Relaxed structures: Pm-3m KMgF3(110) on R-3c LaAlO3(10-14)

2 cells of KMgF3(110) on 1 of LaAlO3(10-14), with [1-10] along [1-210]; the film is strained by −4.2% and −4.3% in the plane and +3.2% along its normal. The learned potential PET-MAD placed the film on the substrate, for up to three pairs of terminations. DFT then relaxed up to 6 Å on each side of the interface, with the rest of the substrate held and the rest of the film rigid, and the same atoms of each slab alone.

The interface (14 Al, 42 F, 14 K, 14 La, 14 Mg and 42 O atoms), relaxed in r2SCAN+rVV10:
140
Lattice="5.3496 0 0 0 7.5583 0 0 0 51.84" pbc="T T F"
O 4.331 3.742 6.71
O 4.316 7.544 6.754
O 2.484 1.871 7.618
La 5.292 1.87 7.712
O 2.603 5.635 7.678
La 5.268 5.641 7.676
Al 2.841 3.738 7.801
Al 2.821 7.549 7.823
O 1.249 7.492 8.9
O 1.307 3.794 8.976
O 3.935 3.668 9.227
O 3.873 0.053 9.294
O 0.126 1.863 10.436
Al 5.344 3.751 10.417
La 2.647 5.626 10.415
O 5.26 5.645 10.397
Al 0.007 7.535 10.416
La 2.646 1.879 10.461
O 1.434 7.44 11.658
O 4.011 3.67 11.771
O 1.331 3.849 11.761
O 4.123 0.06 11.879
La 0 1.868 13.092
O 2.524 1.868 13.092
Al 2.675 3.758 13.092
La 0 5.647 13.092
O 2.825 5.647 13.092
Al 2.675 7.537 13.092
O 4.087 3.655 14.352
O 1.262 7.434 14.352
O 3.937 0.089 14.502
O 1.413 3.868 14.502
O 0.15 1.875 15.762
La 2.675 1.875 15.762
Al 0 3.765 15.762
La 2.675 5.654 15.762
O 5.199 5.654 15.762
Al 0 7.544 15.762
O 3.937 3.662 17.021
O 1.413 7.441 17.021
O 4.087 0.096 17.172
O 1.262 3.875 17.172
La 0 1.882 18.431
O 2.524 1.882 18.431
Al 2.675 3.772 18.431
La 0 5.662 18.431
O 2.825 5.662 18.431
Al 2.675 7.551 18.431
O 4.097 3.679 19.682
O 1.303 7.455 19.738
O 3.976 0.092 19.797
O 1.421 3.872 19.853
O 0.13 1.887 21.107
La 2.666 1.884 21.106
Al 0.007 3.776 21.098
La 2.66 5.677 21.124
O 5.235 5.665 21.117
Al 5.344 7.557 21.096
O 3.941 3.696 22.329
O 4.015 0.081 22.404
O 1.322 7.486 22.478
O 1.248 3.849 22.557
O 2.553 1.889 23.737
La 5.32 1.889 23.736
O 2.744 5.669 23.712
La 5.294 5.675 23.747
Al 2.764 0.007 23.777
Al 2.75 3.773 23.77
O 4.157 0.036 24.998
O 4.189 3.744 24.952
F 1.485 3.832 25.196
F 1.447 7.504 25.155
F 0.166 1.891 26.521
F 0.102 5.669 26.53
Mg 5.342 0.004 26.585
K 2.769 1.888 26.579
Mg 0 3.777 26.576
K 2.762 5.674 26.596
F 1.355 3.787 28.033
F 4.051 3.77 28.034
F 1.363 7.552 28.024
F 4.059 0.012 28.052
Mg 2.698 0.002 29.472
K 0.036 1.891 29.484
F 2.703 1.891 29.476
Mg 2.698 3.78 29.469
K 0.035 5.668 29.483
F 2.714 5.67 29.471
F 4.036 0.001 30.92
F 1.365 3.782 30.918
F 4.039 3.779 30.915
F 1.362 7.557 30.916
Mg 0.026 0.001 32.361
F 0.026 1.89 32.361
K 2.701 1.89 32.361
Mg 0.026 3.78 32.361
F 0.026 5.669 32.361
K 2.701 5.669 32.361
F 1.363 0.001 33.802
F 4.038 0.001 33.802
F 1.363 3.78 33.802
F 4.038 3.78 33.802
Mg 2.701 0.001 35.243
K 0.026 1.89 35.243
F 2.701 1.89 35.243
Mg 2.701 3.78 35.243
K 0.026 5.669 35.243
F 2.701 5.669 35.243
F 1.363 0.001 36.685
F 4.038 0.001 36.685
F 1.363 3.78 36.685
F 4.038 3.78 36.685
Mg 0.026 0.001 38.126
F 0.026 1.89 38.126
K 2.701 1.89 38.126
Mg 0.026 3.78 38.126
F 0.026 5.669 38.126
K 2.701 5.669 38.126
F 1.363 0.001 39.568
F 4.038 0.001 39.568
F 1.363 3.78 39.568
F 4.038 3.78 39.568
Mg 2.699 0.001 41.025
K 0.001 1.887 40.986
F 2.7 1.891 41.013
Mg 2.699 3.78 41.025
K 0.001 5.667 40.986
F 2.7 5.67 41.013
F 1.284 0.001 42.371
F 1.284 3.78 42.371
F 3.967 0.001 42.55
F 3.967 3.78 42.55
Mg 0.083 0.003 43.861
Mg 0.083 3.782 43.861
F 5.113 1.892 44.045
F 5.113 5.671 44.045
K 2.589 1.894 44.056
K 2.589 5.673 44.056
F 1.424 0.004 45.154
F 1.424 3.783 45.154

The strained slab of Pm-3m KMgF3(110) alone (42 F, 14 K and 14 Mg atoms), relaxed in r2SCAN+rVV10:
70
Lattice="5.3496 0 0 0 7.5583 0 0 0 33.6" pbc="T T F"
F 1.434 0.003 6.902
F 1.435 3.776 6.903
K 2.592 1.889 7.984
F 5.128 1.889 8.023
K 2.592 5.669 7.974
F 5.128 5.669 8.012
Mg 0.085 3.78 8.182
Mg 0.085 7.558 8.182
F 3.958 3.782 9.487
F 3.958 7.555 9.487
F 1.273 3.783 9.682
F 1.274 7.555 9.681
Mg 2.695 -0.001 11.016
F 2.697 1.889 11.026
Mg 2.695 3.78 11.016
F 2.697 5.669 11.036
K 0.001 1.89 11.052
K 5.349 5.67 11.055
F 1.374 0.001 12.491
F 4.046 0.001 12.455
F 1.374 3.777 12.492
F 4.046 3.777 12.454
F 0.023 1.889 13.918
K 2.697 1.889 13.918
Mg 0.023 3.778 13.918
F 0.023 5.668 13.918
K 2.697 5.668 13.918
Mg 0.023 7.557 13.918
F 1.36 3.778 15.359
F 4.035 3.778 15.359
F 1.36 7.557 15.359
F 4.035 7.557 15.359
K 0.023 1.889 16.8
F 2.697 1.889 16.8
Mg 2.697 3.778 16.8
K 0.023 5.668 16.8
F 2.697 5.668 16.8
Mg 2.697 7.557 16.8
F 1.36 3.778 18.242
F 4.035 3.778 18.242
F 1.36 7.557 18.242
F 4.035 7.557 18.242
F 0.023 1.889 19.683
K 2.697 1.889 19.683
Mg 0.023 3.778 19.683
F 0.023 5.668 19.683
K 2.697 5.668 19.683
Mg 0.023 7.557 19.683
F 1.36 3.778 21.125
F 4.035 3.778 21.125
F 1.36 7.557 21.125
F 4.035 7.557 21.125
K 5.347 1.886 22.543
K 5.347 5.665 22.543
Mg 2.696 0 22.582
F 2.696 1.889 22.57
Mg 2.696 3.779 22.582
F 2.696 5.668 22.57
F 1.281 -0.001 23.928
F 1.281 3.779 23.928
F 3.963 0 24.107
F 3.963 3.779 24.107
Mg 0.08 0.001 25.418
Mg 0.08 3.78 25.418
K 2.586 1.892 25.613
F 5.109 1.89 25.602
K 2.586 5.671 25.613
F 5.109 5.669 25.602
F 1.421 0.002 26.711
F 1.421 3.781 26.711

The interface (14 Al, 42 F, 14 K, 14 La, 14 Mg and 42 O atoms), relaxed in r2SCAN+rVV10:
140
Lattice="5.3496 0 0 0 7.5583 0 0 0 51.84" pbc="T T F"
O 3.652 3.746 6.71
O 1.693 7.523 6.708
O 0.055 1.879 7.671
La 2.665 1.887 7.675
La 2.684 5.663 7.675
O 5.296 5.656 7.673
Al 5.129 3.759 7.795
Al 0.22 7.539 7.795
O 3.93 0.034 8.852
O 1.417 3.813 8.858
O 4.14 3.696 9.284
O 1.208 7.476 9.284
La 0.002 1.863 10.423
O 2.571 1.865 10.401
Al 2.689 3.753 10.407
O 2.78 5.645 10.399
La 5.347 5.641 10.424
Al 2.66 7.532 10.406
O 4.055 0.058 11.697
O 1.296 3.838 11.699
O 3.959 3.661 11.807
O 1.392 7.439 11.808
O 0.15 1.861 13.082
La 2.675 1.861 13.082
Al 0 3.75 13.082
La 2.675 5.64 13.082
O 5.199 5.64 13.082
Al 0 7.53 13.082
O 3.937 3.647 14.341
O 1.413 7.427 14.341
O 4.087 0.081 14.492
O 1.262 3.861 14.492
La 0 1.868 15.751
O 2.524 1.868 15.751
Al 2.675 3.758 15.751
La 0 5.647 15.751
O 2.825 5.647 15.751
Al 2.675 7.537 15.751
O 4.087 3.655 17.011
O 1.262 7.434 17.011
O 3.937 0.089 17.161
O 1.413 3.868 17.161
O 0.15 1.875 18.421
La 2.675 1.875 18.421
Al 0 3.765 18.421
La 2.675 5.654 18.421
O 5.199 5.654 18.421
Al 0 7.544 18.421
O 4.008 0.086 19.748
O 1.341 3.864 19.748
O 4.014 3.668 19.768
O 1.335 7.448 19.768
O 2.554 1.873 21.107
La 5.346 1.881 21.103
Al 2.654 3.764 21.09
La 0.003 5.66 21.103
O 2.796 5.652 21.105
Al 2.694 7.543 21.09
O 4.081 0.057 22.331
O 1.269 3.838 22.332
O 3.929 3.689 22.54
O 1.421 7.467 22.541
O 0.09 1.868 23.719
La 2.662 1.863 23.739
La 2.686 5.642 23.739
O 5.259 5.647 23.722
Al 0.099 3.763 23.765
Al 5.249 7.542 23.765
O 3.838 0.023 24.946
O 1.509 3.799 24.947
F 4.137 3.717 25.195
F 1.21 7.499 25.196
F 2.704 5.649 26.546
F 2.644 1.87 26.552
K 5.346 1.86 26.595
Mg 2.613 3.76 26.583
K 0.003 5.638 26.594
Mg 2.735 7.54 26.582
F 1.321 3.766 28.042
F 3.98 3.75 28.031
F 1.368 7.527 28.031
F 4.027 7.543 28.041
F 0.003 1.867 29.475
K 2.673 1.867 29.483
Mg 5.334 3.757 29.474
K 2.674 5.646 29.484
F 5.344 5.646 29.479
Mg 0.013 7.536 29.474
F 1.33 3.757 30.92
F 4.006 3.755 30.919
F 1.341 7.535 30.92
F 4.016 7.538 30.92
F 2.673 1.867 32.363
K 5.348 1.867 32.363
Mg 2.673 3.757 32.363
F 2.673 5.646 32.363
K 5.348 5.646 32.363
Mg 2.673 7.536 32.363
F 1.336 3.757 33.804
F 4.011 3.757 33.804
F 1.336 7.536 33.804
F 4.011 7.536 33.804
K 2.673 1.867 35.246
F 5.348 1.867 35.246
Mg 5.348 3.757 35.246
K 2.673 5.646 35.246
F 5.348 5.646 35.246
Mg 5.348 7.536 35.246
F 1.336 3.757 36.687
F 4.011 3.757 36.687
F 1.336 7.536 36.687
F 4.011 7.536 36.687
F 2.673 1.867 38.129
K 5.348 1.867 38.129
Mg 2.673 3.757 38.129
F 2.673 5.646 38.129
K 5.348 5.646 38.129
Mg 2.673 7.536 38.129
F 1.336 3.757 39.57
F 4.011 3.757 39.57
F 1.336 7.536 39.57
F 4.011 7.536 39.57
K 2.648 1.864 40.989
F 5.347 1.867 41.016
Mg 5.347 3.757 41.028
K 2.648 5.644 40.989
F 5.347 5.647 41.016
Mg 5.347 7.536 41.028
F 3.931 3.757 42.373
F 3.931 7.536 42.373
F 1.264 3.757 42.552
F 1.264 7.536 42.552
Mg 2.731 3.759 43.864
Mg 2.731 7.538 43.864
F 2.41 1.869 44.047
F 2.41 5.648 44.047
K 5.236 1.871 44.059
K 5.236 5.65 44.059
F 4.072 3.76 45.157
F 4.072 7.539 45.157
